Relaxed surfaces of BaS4Se3 (P3)

Miller indices refer to the conventional cell with roughly a = 13.3 Å, c = 4.4 Å. A slab's termination, or an adsorbate's site, needn't be the most stable one. Unless it was free, the lattice is the bulk crystal's, which may come from another functional.

A (3-1-21) slab (12 Ba, 48 S and 36 Se atoms), relaxed in r2SCAN+rVV10 with the first 61 atoms held:
96
Lattice="13.9708 0 0 3.5653 15.4858 0 0 0 32.969" pbc="T T F"
S 7.198 2.461 12.631
S 11.356 11.215 12.771
Se 7.751 0.329 13.04
Se 12.828 9.598 13.175
S 2.702 5.022 13.424
S 12.567 2.869 13.493
Se 2.027 8.705 13.472
S 4.123 7.958 13.667
Se 6.869 5.91 13.862
Se 5.26 9.865 13.86
Se 8.767 13.43 14.062
S 9.475 0.413 14.392
S 11.782 8.185 14.545
S 14.607 12.238 14.456
Se 3.088 3.199 14.58
S 8.825 6.724 14.552
Se 13.846 1.52 14.722
Ba 9.568 3.512 14.743
Ba 13.9 5.717 14.675
Se 15.752 14.146 14.651
Ba 8.982 10.023 14.804
S 3.873 13.404 14.84
S 6.991 12.415 14.853
S 5.83 5.244 15.712
S 1.256 2.871 15.825
S 9.987 13.999 15.853
Se 6.383 3.113 16.121
Se 11.46 12.381 16.257
S 15.305 7.805 16.506
S 11.199 5.652 16.574
Se 14.63 11.488 16.554
S 2.755 10.742 16.748
Se 5.501 8.693 16.943
Se 3.892 12.648 16.941
Se 3.834 0.727 17.144
S 8.107 3.196 17.473
S 13.239 15.021 17.537
S 7.457 9.507 17.633
S 10.414 10.969 17.626
Se 10.819 1.444 17.732
Se 1.72 5.982 17.661
Se 12.478 4.303 17.803
Ba 8.2 6.296 17.824
Ba 12.532 8.5 17.756
S 12.911 0.702 17.921
Ba 7.614 12.807 17.886
S 5.623 15.199 17.934
S 4.462 8.028 18.793
S 5.054 1.296 18.934
S 13.858 5.654 18.907
Se 5.015 5.896 19.202
Se 10.092 15.165 19.338
S 13.937 10.589 19.587
Se 13.262 14.272 19.635
S 9.831 8.435 19.656
S 15.358 13.525 19.829
Se 4.133 11.476 20.024
Se 16.494 15.431 20.022
S 6.739 5.98 20.555
Se 14.323 8.766 20.742
S 9.046 13.752 20.707
Se 10.007 7.739 7.997
Ba 12.609 5.779 8.137
S 3.605 6.335 8.38
Se 4.461 8.353 8.611
S 6.632 7.982 8.731
S 9.763 5.693 8.866
S 11.932 8.471 8.872
Se 14.882 6.214 10.163
S 6.005 5.129 10.48
Se 3.808 5.527 10.476
Se 8.422 2.945 10.785
Se 6.848 7.182 10.795
Se 10.074 10.732 11.005
S 13.1 5.482 11.335
S 15.999 9.423 11.367
S 10.343 3.694 11.528
Ba 10.37 7.322 11.479
Se 3.156 11.325 11.548
Ba 1.195 3.334 11.61
S 8.304 9.713 11.804
S 5.239 10.629 11.755
Ba 10.875 0.734 11.889
S 6.118 12.261 20.459
Ba 6.761 9.227 20.722
Se 11.053 7.081 20.922
Ba 11.23 11.533 20.857
S 12.481 8.425 21.964
S 3.297 11.439 22.122
S 12.551 13.452 22.822
S 7.888 11.346 22.981
Se 4.57 10.066 23.274
Se 9.485 9.913 23.654
Se 12.767 11.545 23.784
S 6.222 11.272 24.204
S 10.915 11.04 24.945

A (3-1-21) slab (18 Ba, 72 S and 54 Se atoms), relaxed in r2SCAN+rVV10 with the first 65 atoms held:
144
Lattice="13.9708 0 0 3.5653 15.4858 0 0 0 39.1315" pbc="T T F"
S 5.83 5.244 15.712
S 1.256 2.871 15.825
S 9.987 13.999 15.853
Se 6.383 3.113 16.121
Se 11.46 12.381 16.257
S 15.305 7.805 16.506
S 11.199 5.652 16.574
Se 14.63 11.488 16.554
S 2.755 10.742 16.748
Se 5.501 8.693 16.943
Se 3.892 12.648 16.941
Se 3.834 0.727 17.144
S 8.107 3.196 17.473
S 13.239 15.021 17.537
S 7.457 9.507 17.633
S 10.414 10.969 17.626
Se 10.819 1.444 17.732
Se 1.72 5.982 17.661
Se 12.478 4.303 17.803
Ba 8.2 6.296 17.824
Ba 12.532 8.5 17.756
S 12.911 0.702 17.921
Ba 7.614 12.807 17.886
S 5.623 15.199 17.934
S 4.462 8.028 18.793
S 5.054 1.296 18.934
S 13.858 5.654 18.907
Se 5.015 5.896 19.202
Se 10.092 15.165 19.338
S 13.937 10.589 19.587
Se 13.262 14.272 19.635
S 9.831 8.435 19.656
S 15.358 13.525 19.829
Se 4.133 11.476 20.024
Se 16.494 15.431 20.022
Se 2.466 3.511 20.225
S 8.306 2.319 20.618
S 6.739 5.98 20.555
Se 14.323 8.766 20.742
S 6.089 12.291 20.714
S 9.046 13.752 20.707
Se 9.45 4.227 20.813
Ba 11.164 11.284 20.837
Se 11.11 7.087 20.885
Ba 6.832 9.079 20.906
Ba 2.681 0.104 20.967
S 0.69 2.496 21.016
S 11.542 3.485 21.002
S 3.093 10.811 21.874
S 3.686 4.08 22.015
S 12.49 8.437 21.988
Se 3.647 8.679 22.283
Se 5.158 2.462 22.419
Se 8.328 1.569 22.716
S 8.463 11.219 22.737
S 12.569 13.372 22.668
S 10.424 0.823 22.911
Se 11.561 2.729 23.104
Se 16.736 14.26 23.105
Se 15.068 6.294 23.306
S 5.371 8.763 23.636
S 6.938 5.102 23.7
S 4.112 1.05 23.788
Se 12.955 11.549 23.824
S 4.721 15.074 23.796
Se 9.963 7.557 8.013
Ba 12.647 5.682 8.298
S 3.708 6.289 8.463
S 6.647 8.095 8.745
Se 4.45 8.353 8.692
S 11.865 8.418 8.827
S 9.79 5.568 9.014
Se 14.984 6.165 10.265
S 6.242 5.17 10.438
Se 8.663 2.513 10.502
Se 4.022 5.465 10.526
Se 6.945 7.269 10.787
Se 10.078 10.936 11.023
S 13.17 5.473 11.43
S 15.971 9.446 11.396
S 10.408 3.392 11.507
Ba 10.39 7.419 11.466
Se 3.114 11.356 11.566
Ba 1.339 3.334 11.712
S 5.212 10.696 11.743
S 8.35 9.852 11.826
Ba 10.935 0.438 12.035
S 7.209 2.056 12.126
S 11.409 11.326 12.759
Se 7.766 0.033 12.898
Se 12.783 9.559 13.005
S 12.735 2.553 13.411
Se 2.009 8.708 13.506
S 2.761 5.104 13.565
S 4.13 8.015 13.648
Se 6.901 5.831 13.838
Se 5.265 9.917 13.844
Se 8.718 13.464 14.075
S 8.858 6.715 14.434
S 9.265 0.386 14.464
S 11.765 8.216 14.457
S 14.624 12.256 14.456
Se 3.12 3.209 14.627
Se 14.075 1.343 14.734
Ba 9.512 3.543 14.732
Ba 13.837 5.753 14.726
Se 15.76 14.159 14.729
S 3.891 13.392 14.841
Ba 9.015 10.032 14.854
S 6.972 12.397 14.868
S 13.169 5.407 23.864
Se 8.052 7.024 23.86
Se 9.754 9.836 23.912
Ba 5.454 11.905 24.018
Ba 9.794 14.1 23.965
Ba 1.106 3.013 24.093
S 10.172 6.309 24.095
S 11.129 11.171 25.048
S 15.709 13.544 24.96
S 2.295 6.615 25.178
Se 3.605 4.848 25.49
Se 16.399 11.487 25.529
S 7.787 0.667 25.695
Se 6.938 4.44 25.846
S 7.122 14.091 25.823
S 9.045 3.696 26.04
Se 10.207 5.553 26.181
S 13.4 2.317 26.643
Se 11.532 1.178 26.687
S 2.522 3.443 26.81
S 4.166 11.79 26.819
Se 11.663 14.31 26.836
Ba 5.066 1.603 26.943
Ba 4.067 14.955 26.928
Se 8.33 12.732 27.096
S 9.824 14.043 28.097
S 11.053 1.141 28.859
S 6.077 3.651 28.965
S 1.603 1.511 29.349
Se 3.294 0.059 29.656
Se 16.082 15.285 29.836
Se 6.518 1.76 29.886
S 14.085 1.122 30.713
S 4.738 1.045 31.04

A (12-31) slab (12 Ba, 48 S and 36 Se atoms), relaxed in r2SCAN+rVV10 with the first 41 atoms held:
96
Lattice="13.9708 0 0 3.5653 15.4858 0 0 0 27.7373" pbc="T T F"
Se 13.076 0.554 11.636
S 2.009 5.118 11.678
Se 13.451 14.314 11.727
S 9.256 5.693 12.112
S 10.941 0.738 12.233
Se 7.773 4.083 12.245
S 5.775 5.096 12.205
Ba 7.262 8.092 12.169
Ba 6.676 14.603 12.23
Ba 16.315 12.398 12.299
S 9.933 13.85 12.346
S 4.489 9.875 12.368
S 7.446 11.336 12.36
S 12.494 9.398 12.467
Se 9.647 11.65 12.497
S 3.207 2.209 12.573
Se 14.214 4.476 12.884
Se 3.689 7.961 13.183
Se 5.223 1.698 13.268
S 3.704 15.191 13.419
S 13.545 13.086 13.541
Se 10.735 8.758 13.675
Se 13.968 9.917 14.062
S 11.376 6.736 14.375
Se 11.708 3.337 14.718
Se 8.518 1.612 14.808
S 14.612 7.902 14.759
S 7.888 8.476 15.194
Ba 1.743 1.9 15.312
S 9.573 3.522 15.314
Se 6.405 6.867 15.326
S 4.407 7.879 15.287
Ba 5.893 10.875 15.25
S 4.999 1.148 15.428
S 3.121 12.658 15.449
S 6.078 14.119 15.442
Ba 14.947 15.181 15.38
S 11.126 12.181 15.548
Se 8.279 14.433 15.578
S 1.839 4.992 15.655
Se 12.845 7.259 15.965
S 11.295 10.478 8.185
Se 4.171 12.561 8.181
S 13.903 1.319 8.46
Se 1.86 3.825 8.474
S 7.246 2.426 8.609
Se 14.727 11.41 8.647
S 10.722 2.97 8.768
Se 1.74 0.414 8.867
Se 9.152 1.53 8.925
S 3.153 2.275 8.858
S 16.093 13.156 8.863
Ba 8.574 5.239 9.161
S 5.832 7.096 9.316
S 8.662 8.407 9.302
S 13.836 6.633 9.396
Ba 3.637 9.389 9.387
Ba 8.625 11.566 9.352
S 8.158 14.616 9.403
Se 10.788 9.028 9.7
S 5.276 12.026 10.027
Se 4.969 5.221 10.133
Se 10.194 14.466 10.223
S 14.896 10.269 10.52
Se 12.056 6.007 10.583
Se 15.296 7.143 10.992
S 12.732 3.994 11.283
Se 16.395 10.736 16.337
S 12.734 2.434 16.45
S 8.579 0.321 16.572
Se 3.643 4.513 16.775
Se 9.402 11.561 16.797
Se 12.713 12.729 17.097
S 10.037 9.526 17.481
S 13.298 10.679 17.769
Se 6.852 3.471 18.128
Ba 14.082 4.75 18.242
Se 9.762 5.716 18.288
S 6.543 11.592 18.257
Ba 4.318 13.856 18.26
S 12.151 0.06 18.408
Ba 10.059 2.358 18.398
Se 5.261 9.832 18.442
S 3.191 10.708 18.424
S 1.275 1.586 18.46
Se 3.462 1.883 18.475
S 14.6 7.71 18.742
Se 2.782 7.426 18.765
S 3.225 5.263 18.923
S 6.268 0.169 19.003
Se 11.576 10.006 18.983
Se 15.092 13.511 18.977
S 7.722 5.251 19.092
S 11.229 4.918 19.706
S 7.119 1.845 19.793
Se 4.255 0.043 19.884
